Relaxed structures from a DFT study of 1,3-dimethylimidazol-2-ylidene adsorbed on W(110), with half a layer of O in threefold hollows (2×1)

They can include metastable forms and reference structures, such as a clean host or a free molecule. Learned potentials proposed many of the starting structures, and made any amorphous part.

A slab (C5H8N2O8W64), relaxed in r2SCAN+rVV10 with the first 32 atoms held:
87
Lattice="10.9511 0 0 -3.6504 10.3248 0 0 0 29" pbc="T T F"
W 0.913 1.291 5
W 3.65 1.291 5
W 6.388 1.291 5
W 9.126 1.291 5
W 0 3.872 5
W 2.738 3.872 5
W 5.476 3.872 5
W 8.213 3.872 5
W -0.913 6.453 5
W 1.825 6.453 5
W 4.563 6.453 5
W 7.301 6.453 5
W -1.825 9.034 5
W 0.913 9.034 5
W 3.65 9.034 5
W 6.388 9.034 5
W 0 0 7.235
W 2.738 0 7.235
W 5.476 0 7.235
W 8.213 0 7.235
W -0.913 2.581 7.235
W 1.825 2.581 7.235
W 4.563 2.581 7.235
W 7.301 2.581 7.235
W -1.825 5.162 7.235
W 0.913 5.162 7.235
W 3.65 5.162 7.235
W 6.388 5.162 7.235
W -2.738 7.744 7.235
W 0 7.744 7.235
W 2.738 7.744 7.235
W 5.476 7.744 7.235
W 3.633 1.3 9.448
W 0.902 1.299 9.493
W 6.38 1.304 9.492
W 9.11 1.313 9.452
W -0.013 3.879 9.488
W 2.72 3.882 9.453
W 5.463 3.883 9.495
W 8.194 3.888 9.454
W -0.922 6.462 9.499
W 1.814 6.472 9.48
W 4.538 6.48 9.51
W 7.28 6.465 9.459
W -1.829 9.039 9.492
W 0.921 9.028 9.486
W 3.651 9.048 9.511
W 6.371 9.049 9.456
W 5.37 0.084 11.636
W 3.53 5.25 11.643
W 10.853 0.082 11.655
W 1.842 2.546 11.7
W 7.312 2.563 11.705
W 4.464 2.658 11.655
W 9.936 2.668 11.651
W 0.897 5.127 11.688
W 6.39 5.138 11.709
W 9.01 5.241 11.664
W -0.013 7.699 11.72
W 5.474 7.728 11.716
W 8.096 7.832 11.656
W -0.913 10.293 11.688
W 4.576 10.291 11.697
W 2.601 7.748 11.94
O 6.852 0.927 12.842
O 1.339 0.898 12.854
O 0.433 3.466 12.856
O 5.879 3.479 12.86
O -0.501 6.037 12.872
O 5.015 6.068 12.87
O -1.399 8.643 12.864
O 4.194 8.726 12.943
H 0.737 10.165 13.784
C 1.926 7.534 14.122
H 3.519 5.285 14.248
H 1.945 4.415 14.276
H 2.304 10.32 14.626
C 1.298 9.914 14.703
C 2.578 5.146 14.775
N 1.905 6.426 14.937
N 1.329 8.488 14.917
H 4.413 0.053 15.528
H 2.815 4.776 15.773
C 1.258 6.673 16.123
C 0.896 7.97 16.112
H 0.386 8.573 16.84
H 1.126 5.908 16.867

A slab (C5H8N2O8W64), relaxed in r2SCAN+rVV10 with the first 32 atoms held:
87
Lattice="10.9511 0 0 -3.6504 10.3248 0 0 0 29" pbc="T T F"
W 0.913 1.291 5
W 3.65 1.291 5
W 6.388 1.291 5
W 9.126 1.291 5
W 0 3.872 5
W 2.738 3.872 5
W 5.476 3.872 5
W 8.213 3.872 5
W -0.913 6.453 5
W 1.825 6.453 5
W 4.563 6.453 5
W 7.301 6.453 5
W -1.825 9.034 5
W 0.913 9.034 5
W 3.65 9.034 5
W 6.388 9.034 5
W 0 0 7.235
W 2.738 0 7.235
W 5.476 0 7.235
W 8.213 0 7.235
W -0.913 2.581 7.235
W 1.825 2.581 7.235
W 4.563 2.581 7.235
W 7.301 2.581 7.235
W -1.825 5.162 7.235
W 0.913 5.162 7.235
W 3.65 5.162 7.235
W 6.388 5.162 7.235
W -2.738 7.744 7.235
W 0 7.744 7.235
W 2.738 7.744 7.235
W 5.476 7.744 7.235
W 0.895 9.043 9.448
W 0.899 1.298 9.488
W 3.632 1.3 9.453
W 6.375 1.302 9.495
W 9.106 1.306 9.455
W -0.009 3.881 9.499
W 2.727 3.891 9.48
W 5.45 3.899 9.512
W 8.192 3.884 9.46
W 1.833 6.448 9.484
W -0.917 6.458 9.492
W 4.564 6.468 9.508
W 7.283 6.468 9.455
W -1.836 9.043 9.493
W 3.642 9.047 9.493
W 6.372 9.058 9.453
W 4.444 2.663 11.647
W 2.633 7.825 11.638
W 5.375 0.074 11.655
W 10.849 0.087 11.654
W 1.804 2.546 11.686
W 7.303 2.555 11.709
W 9.921 2.659 11.666
W 0.899 5.118 11.718
W 6.388 5.146 11.716
W 9.008 5.251 11.656
W 0.001 7.713 11.689
W 5.488 7.71 11.697
W 8.116 7.826 11.655
W -0.897 10.289 11.699
W 4.573 10.305 11.707
W 3.515 5.171 11.928
O 4.108 8.667 12.845
O 1.351 0.89 12.857
O 6.791 0.897 12.863
O 0.41 3.459 12.87
O 5.925 3.487 12.868
O -0.485 6.061 12.864
O 5.112 6.146 12.94
O -1.399 8.641 12.854
H 3.433 2.096 13.794
H 1.639 7.484 13.811
C 2.907 4.92 14.124
H 3.194 7.744 14.643
C 3.7 2.572 14.743
C 2.215 7.278 14.728
H 4.773 2.755 14.76
N 2.966 3.81 14.939
N 2.335 5.857 14.953
H 3.414 1.88 15.532
H 1.656 7.713 15.554
C 2.411 4.049 16.172
C 2.011 5.336 16.181
H 2.358 3.286 16.927
H 1.532 5.926 16.941

A slab (C5H8N2O8W64), relaxed in r2SCAN+rVV10 with the first 32 atoms held:
87
Lattice="10.9511 0 0 -3.6504 10.3248 0 0 0 29" pbc="T T F"
W 0.913 1.291 5
W 3.65 1.291 5
W 6.388 1.291 5
W 9.126 1.291 5
W 0 3.872 5
W 2.738 3.872 5
W 5.476 3.872 5
W 8.213 3.872 5
W -0.913 6.453 5
W 1.825 6.453 5
W 4.563 6.453 5
W 7.301 6.453 5
W -1.825 9.034 5
W 0.913 9.034 5
W 3.65 9.034 5
W 6.388 9.034 5
W 0 0 7.235
W 2.738 0 7.235
W 5.476 0 7.235
W 8.213 0 7.235
W -0.913 2.581 7.235
W 1.825 2.581 7.235
W 4.563 2.581 7.235
W 7.301 2.581 7.235
W -1.825 5.162 7.235
W 0.913 5.162 7.235
W 3.65 5.162 7.235
W 6.388 5.162 7.235
W -2.738 7.744 7.235
W 0 7.744 7.235
W 2.738 7.744 7.235
W 5.476 7.744 7.235
W 9.103 1.292 9.439
W 8.197 3.881 9.443
W 7.286 6.479 9.442
W 6.366 9.048 9.444
W 0.889 1.292 9.472
W 3.62 1.31 9.487
W 6.364 1.305 9.503
W 0 3.869 9.491
W 2.737 3.873 9.516
W 5.462 3.892 9.508
W -0.921 6.463 9.485
W 1.826 6.453 9.473
W 4.554 6.463 9.506
W -1.833 9.047 9.495
W 0.898 9.042 9.459
W 3.639 9.04 9.501
W 10.853 0.103 11.63
W 9.935 2.653 11.64
W 9.02 5.265 11.628
W 5.388 0.074 11.663
W 7.327 2.547 11.68
W 0.883 5.147 11.688
W 6.418 5.158 11.67
W 0.023 7.727 11.707
W 5.495 7.725 11.694
W 2.652 7.812 11.672
W 8.124 7.835 11.652
W -0.915 10.3 11.704
W 4.577 10.296 11.709
W 1.828 2.576 11.835
W 4.471 2.627 11.777
W 3.516 5.216 11.813
O 6.061 3.557 12.84
O -0.503 6.082 12.848
O 1.298 0.828 12.895
O 6.821 0.894 12.87
O 0.298 3.505 12.87
O 5.122 6.135 12.882
O -1.398 8.644 12.855
O 4.075 8.64 12.864
C 3.09 3.235 13.443
N 3.142 4.585 14.041
N 4.061 2.441 14.159
H 2.961 0.64 14.287
H 1.06 5.017 14.26
C 3.711 1.183 14.849
C 1.981 5.088 14.824
H 4.615 0.581 14.947
C 4.281 4.559 14.91
C 4.786 3.334 14.985
H 2.178 6.132 15.065
H 4.598 5.465 15.397
H 5.638 2.978 15.543
H 1.878 4.501 15.741
H 3.301 1.411 15.838

A slab (C5H8N2O8W64), relaxed in rev-vdW-DF2 with the first 32 atoms held:
87
Lattice="10.9873 0 0 -3.6624 10.3589 0 0 0 29.0957" pbc="T T F"
W 0.916 1.295 5.017
W 3.662 1.295 5.017
W 6.409 1.295 5.017
W 9.156 1.295 5.017
W 0 3.885 5.017
W 2.747 3.885 5.017
W 5.494 3.885 5.017
W 8.24 3.885 5.017
W -0.916 6.474 5.017
W 1.831 6.474 5.017
W 4.578 6.474 5.017
W 7.325 6.474 5.017
W -1.831 9.064 5.017
W 0.916 9.064 5.017
W 3.662 9.064 5.017
W 6.409 9.064 5.017
W 0 0 7.259
W 2.747 0 7.259
W 5.494 0 7.259
W 8.24 0 7.259
W -0.916 2.59 7.259
W 1.831 2.59 7.259
W 4.578 2.59 7.259
W 7.325 2.59 7.259
W -1.831 5.179 7.259
W 0.916 5.179 7.259
W 3.662 5.179 7.259
W 6.409 5.179 7.259
W -2.747 7.77 7.259
W 0 7.77 7.259
W 2.747 7.77 7.259
W 5.494 7.77 7.259
W 0.904 1.303 9.522
W 3.644 1.306 9.477
W 6.4 1.308 9.52
W 9.139 1.319 9.48
W -0.014 3.892 9.516
W 2.727 3.895 9.482
W 5.48 3.894 9.524
W 8.22 3.902 9.482
W -0.926 6.482 9.528
W 1.82 6.496 9.509
W 4.554 6.502 9.537
W 7.303 6.488 9.488
W -1.836 9.068 9.522
W 0.924 9.059 9.514
W 3.662 9.075 9.54
W 6.39 9.081 9.485
W 5.386 0.086 11.67
W 10.884 0.09 11.692
W 1.844 2.559 11.732
W 7.331 2.575 11.737
W 4.474 2.673 11.693
W 9.964 2.683 11.689
W 0.894 5.148 11.722
W 6.406 5.16 11.74
W 3.538 5.276 11.677
W 9.036 5.264 11.701
W 5.483 7.757 11.748
W 8.117 7.865 11.695
W -0.919 10.33 11.721
W 4.585 10.33 11.73
W -0.018 7.726 11.753
W 2.601 7.773 11.995
O 1.347 0.904 12.898
O 6.871 0.933 12.886
O 0.436 3.481 12.902
O 5.901 3.494 12.904
O -0.505 6.061 12.918
O 5.038 6.092 12.915
O -1.404 8.675 12.909
O 4.209 8.762 12.988
H 0.753 10.176 13.853
C 1.955 7.546 14.186
H 1.96 4.412 14.335
H 3.552 5.278 14.287
H 5.989 0.001 14.702
C 2.61 5.143 14.83
C 1.32 9.934 14.779
N 1.945 6.431 15.004
N 1.369 8.505 14.996
H 4.435 0.038 15.609
H 2.862 4.766 15.832
C 1.314 6.678 16.204
C 0.953 7.983 16.2
H 0.453 8.588 16.946
H 1.192 5.909 16.956

A slab (C5H8N2O8W64), relaxed in vdW-DF2 with the first 32 atoms held:
87
Lattice="11.2424 0 0 -3.7475 10.5994 0 0 0 29.7714" pbc="T T F"
W 0.937 1.325 5.133
W 3.747 1.325 5.133
W 6.558 1.325 5.133
W 9.369 1.325 5.133
W 0 3.975 5.133
W 2.811 3.975 5.133
W 5.622 3.975 5.133
W 8.431 3.975 5.133
W -0.937 6.625 5.133
W 1.873 6.625 5.133
W 4.684 6.625 5.133
W 7.495 6.625 5.133
W -1.874 9.274 5.133
W 0.937 9.274 5.133
W 3.747 9.274 5.133
W 6.558 9.274 5.133
W 0 0 7.428
W 2.811 0 7.428
W 5.622 0 7.428
W 8.431 0 7.428
W -0.937 2.65 7.428
W 1.873 2.65 7.428
W 4.684 2.65 7.428
W 7.495 2.65 7.428
W -1.874 5.299 7.428
W 0.937 5.299 7.428
W 3.747 5.299 7.428
W 6.558 5.299 7.428
W -2.811 7.95 7.428
W 0 7.95 7.428
W 2.811 7.95 7.428
W 5.622 7.95 7.428
W 0.927 1.334 9.748
W 3.727 1.336 9.695
W 6.552 1.34 9.742
W 9.351 1.351 9.701
W -0.012 3.983 9.741
W 2.791 3.983 9.704
W 5.609 3.984 9.75
W 8.412 3.993 9.704
W 1.863 6.649 9.732
W 7.473 6.639 9.711
W -1.879 9.28 9.745
W 0.951 9.267 9.738
W 6.54 9.294 9.706
W -0.945 6.634 9.755
W 4.663 6.656 9.757
W 3.752 9.284 9.772
W 5.5 0.098 11.927
W 3.603 5.411 11.934
W 11.132 0.092 11.965
W 1.908 2.607 12.012
W 7.519 2.63 12.014
W 4.573 2.723 11.972
W 10.185 2.745 11.961
W 0.928 5.256 11.999
W 6.569 5.273 12.019
W 9.236 5.385 11.978
W 0.007 7.891 12.034
W 5.626 7.932 12.025
W 8.295 8.049 11.967
W -0.916 10.559 11.997
W 4.71 10.563 12.008
W 2.643 7.92 12.346
O 1.385 0.913 13.177
O 7.032 0.945 13.161
O 0.451 3.55 13.181
O 6.028 3.563 13.186
O -0.522 6.184 13.204
O 5.156 6.223 13.195
O -1.427 8.86 13.184
O 4.316 8.97 13.277
H 0.843 10.314 14.44
H 3.632 5.299 14.676
C 2.137 7.693 14.671
H 1.982 4.595 14.766
H 2.51 10.551 15.023
C 2.718 5.229 15.255
C 1.539 10.125 15.26
N 2.174 6.581 15.504
N 1.654 8.682 15.518
H 2.966 4.796 16.224
H 1.138 10.596 16.155
C 1.691 6.874 16.774
C 1.367 8.188 16.783
H 1.634 6.128 17.546
H 0.972 8.813 17.562
